Relaxed structures: I-42m Cu2CdSnTe4(001) on I4/mmm Sr2ZnN2(001)

2 cells of Cu2CdSnTe4(001) on 5 of Sr2ZnN2(001), with [110] along [2-10]; the film is strained by −2.3% and −2.3% in the plane and +3.1% along its normal. The learned potential PET-MAD placed the film on the substrate, for up to three pairs of terminations. DFT then relaxed up to 6 Å on each side of the interface, with the rest of the substrate held and the rest of the film rigid, and the same atoms of each slab alone.

The interface (8 Cd, 16 Cu, 40 N, 8 Sn, 40 Sr, 32 Te and 20 Zn atoms), relaxed in r2SCAN+rVV10:
164
Lattice="3.8412 7.6824 0 -7.6824 3.8412 0 0 0 64" pbc="T T F"
Sr -7.677 3.843 7.434
Sr -3.836 3.843 7.434
Sr 0.005 3.843 7.434
Sr -3.836 7.684 7.434
Sr 0.005 7.684 7.434
N -1.917 1.92 7.723
N -5.758 5.762 7.723
N -1.917 5.762 7.723
N 1.924 5.762 7.723
N -1.917 9.603 7.723
Zn -1.919 1.922 9.544
Zn -5.76 5.763 9.544
Zn -1.919 5.763 9.544
Zn 1.922 5.763 9.544
Zn -1.919 9.604 9.544
N -1.922 1.92 11.368
N -5.763 5.762 11.368
N -1.922 5.762 11.368
N 1.92 5.762 11.368
N -1.922 9.603 11.368
Sr -3.845 3.841 11.55
Sr -0.004 3.841 11.55
Sr -3.845 7.682 11.55
Sr -0.004 7.682 11.55
Sr 3.837 7.682 11.55
Sr -1.921 1.921 13.894
Sr -5.762 5.762 13.894
Sr -1.921 5.762 13.894
Sr 1.921 5.762 13.894
Sr -1.921 9.603 13.894
N 0 0 14.09
N -3.841 3.841 14.09
N 0 3.841 14.09
N -3.841 7.682 14.09
N 0 7.682 14.09
Zn 0 0 15.916
Zn -3.841 3.841 15.916
Zn 0 3.841 15.916
Zn -3.841 7.682 15.916
Zn 0 7.682 15.916
N 0 0 17.743
N -3.841 3.841 17.743
N 0 3.841 17.743
N -3.841 7.682 17.743
N 0 7.682 17.743
Sr -1.921 1.921 17.939
Sr -5.762 5.762 17.939
Sr -1.921 5.762 17.939
Sr 1.921 5.762 17.939
Sr -1.921 9.603 17.939
Sr 0 0 20.286
Sr -3.841 3.841 20.286
Sr 0 3.841 20.286
Sr -3.841 7.682 20.286
Sr 0 7.682 20.286
N -1.921 1.921 20.482
N -5.762 5.762 20.482
N -1.921 5.762 20.482
N 1.921 5.762 20.482
N -1.921 9.603 20.482
Zn -1.921 1.921 22.308
Zn -5.762 5.762 22.308
Zn -1.921 5.762 22.308
Zn 1.921 5.762 22.308
Zn -1.921 9.603 22.308
N -1.921 1.921 24.134
N -5.762 5.762 24.134
N -1.921 5.762 24.134
N 1.921 5.762 24.134
N -1.921 9.603 24.134
Sr 0 0 24.331
Sr -3.841 3.841 24.331
Sr 0 3.841 24.331
Sr -3.841 7.682 24.331
Sr 0 7.682 24.331
Sr -1.919 1.921 26.674
Sr -5.766 5.754 26.68
Sr -1.913 5.757 26.686
Sr 1.916 5.767 26.686
Sr -1.914 9.61 26.679
N -3.842 3.846 26.811
N 0.002 3.843 26.834
N 0 7.68 26.834
N -3.838 11.519 26.811
N -3.84 7.682 26.976
Zn -3.813 3.849 28.63
Zn 3.825 7.673 28.631
Zn 0.023 3.841 28.658
Zn -0.011 7.682 28.658
Zn -3.836 7.683 28.794
N -3.796 3.845 30.43
N 3.819 7.676 30.431
N 0.054 3.835 30.465
N -0.029 7.686 30.466
N -3.829 7.678 30.622
Sr -1.909 1.919 30.831
Sr -5.825 5.684 30.805
Sr -1.835 9.68 30.799
Sr -1.867 5.659 30.887
Sr 1.883 5.864 30.887
Cu -3.824 7.691 32.469
Te -0.784 4.057 33.855
Te -4.683 5.747 33.936
Te 0.836 7.476 33.868
Te -2.952 9.622 33.938
Cu -1.899 1.928 34.098
Cd 1.083 2.879 35.707
Sn -2.796 4.778 35.749
Cd -1.043 8.64 35.714
Sn 2.842 6.736 35.754
Te 0.026 0.993 37.519
Te -3.834 2.847 37.523
Te 1.935 4.8 37.559
Te -1.903 6.718 37.558
Cu -1.904 1.92 38.91
Cu -5.747 3.841 38.916
Cu 0.015 5.761 38.916
Cu -3.825 7.681 38.91
Te -0.927 3.829 40.299
Te -4.787 5.768 40.298
Te 0.974 7.688 40.298
Te -2.848 9.59 40.299
Sn 0.982 2.873 42.096
Cd -2.859 4.796 42.095
Cd 2.903 6.716 42.095
Sn -0.938 8.635 42.096
Te 0.02 0.967 43.894
Te -3.833 2.867 43.892
Te 1.929 4.788 43.892
Te -1.901 6.729 43.894
Cu -1.906 1.92 45.282
Cu -5.746 3.84 45.276
Cu 0.016 5.761 45.276
Cu -3.827 7.682 45.282
Te -0.946 3.847 46.664
Te -4.769 5.749 46.665
Te 0.993 7.67 46.665
Te -2.867 9.609 46.664
Cd 0.982 2.875 48.461
Sn -2.859 4.794 48.462
Sn 2.903 6.715 48.462
Cd -0.938 8.637 48.461
Te 0.008 0.947 50.258
Te -3.821 2.888 50.26
Te 1.94 4.808 50.26
Te -1.912 6.708 50.258
Cu -1.904 1.92 51.642
Cu -5.747 3.841 51.648
Cu 0.015 5.761 51.648
Cu -3.825 7.681 51.642
Te -0.944 3.85 53.023
Te -4.781 5.751 53.023
Te 0.981 7.671 53.023
Te -2.865 9.612 53.023
Sn 0.972 2.87 54.791
Sn -0.949 8.632 54.791
Cd -2.864 4.798 54.88
Cd 2.898 6.718 54.88
Te -0.202 1.141 56.615
Te -3.634 2.699 56.611
Cu -5.762 3.836 56.605
Te 2.128 4.619 56.611
Cu 0 5.756 56.605
Te -2.122 6.902 56.615

The strained slab of I-42m Cu2CdSnTe4(001) alone (8 Cd, 16 Cu, 8 Sn and 32 Te atoms), relaxed in r2SCAN+rVV10:
64
Lattice="3.8412 7.6824 0 -7.6824 3.8412 0 0 0 35.84" pbc="T T F"
Cu -1.887 1.934 6.594
Te -0.87 4.114 6.582
Te -4.833 5.517 6.58
Te 0.929 7.438 6.58
Cu -3.808 7.696 6.594
Te -2.791 9.876 6.582
Cd 0.981 2.879 8.33
Cd -0.939 8.641 8.33
Sn -2.858 4.8 8.417
Sn 2.904 6.721 8.417
Te 0.017 0.975 10.181
Te -3.82 2.866 10.182
Te 1.942 4.787 10.182
Te -1.904 6.737 10.181
Cu -1.902 1.92 11.552
Cu -5.745 3.84 11.557
Cu 0.017 5.761 11.557
Cu -3.823 7.681 11.552
Te -0.925 3.828 12.941
Te -4.785 5.767 12.941
Te 0.976 7.688 12.941
Te -2.846 9.59 12.941
Sn 0.984 2.873 14.738
Cd -2.857 4.795 14.737
Cd 2.905 6.716 14.737
Sn -0.936 8.635 14.738
Te 0.022 0.967 16.536
Te -3.831 2.867 16.534
Te 1.931 4.788 16.534
Te -1.899 6.729 16.536
Cu -1.904 1.92 17.924
Cu -5.743 3.84 17.918
Cu 0.018 5.761 17.918
Cu -3.825 7.682 17.924
Te -0.944 3.847 19.306
Te -4.766 5.749 19.307
Te 0.995 7.67 19.307
Te -2.865 9.608 19.306
Cd 0.985 2.875 21.103
Sn -2.857 4.794 21.104
Sn 2.905 6.714 21.104
Cd -0.936 8.637 21.103
Te 0.01 0.946 22.9
Te -3.819 2.888 22.902
Te 1.942 4.808 22.902
Te -1.91 6.708 22.9
Cu -1.902 1.92 24.284
Cu -5.745 3.84 24.29
Cu 0.017 5.761 24.29
Cu -3.823 7.681 24.284
Te -0.942 3.85 25.666
Te -4.779 5.751 25.665
Te 0.983 7.671 25.665
Te -2.863 9.612 25.666
Sn 0.974 2.87 27.433
Sn -0.946 8.631 27.433
Cd -2.862 4.797 27.522
Cd 2.9 6.718 27.522
Cu -5.76 3.836 29.247
Cu 0.002 5.756 29.247
Te -0.199 1.14 29.257
Te -3.632 2.698 29.253
Te 2.13 4.619 29.253
Te -2.12 6.902 29.257
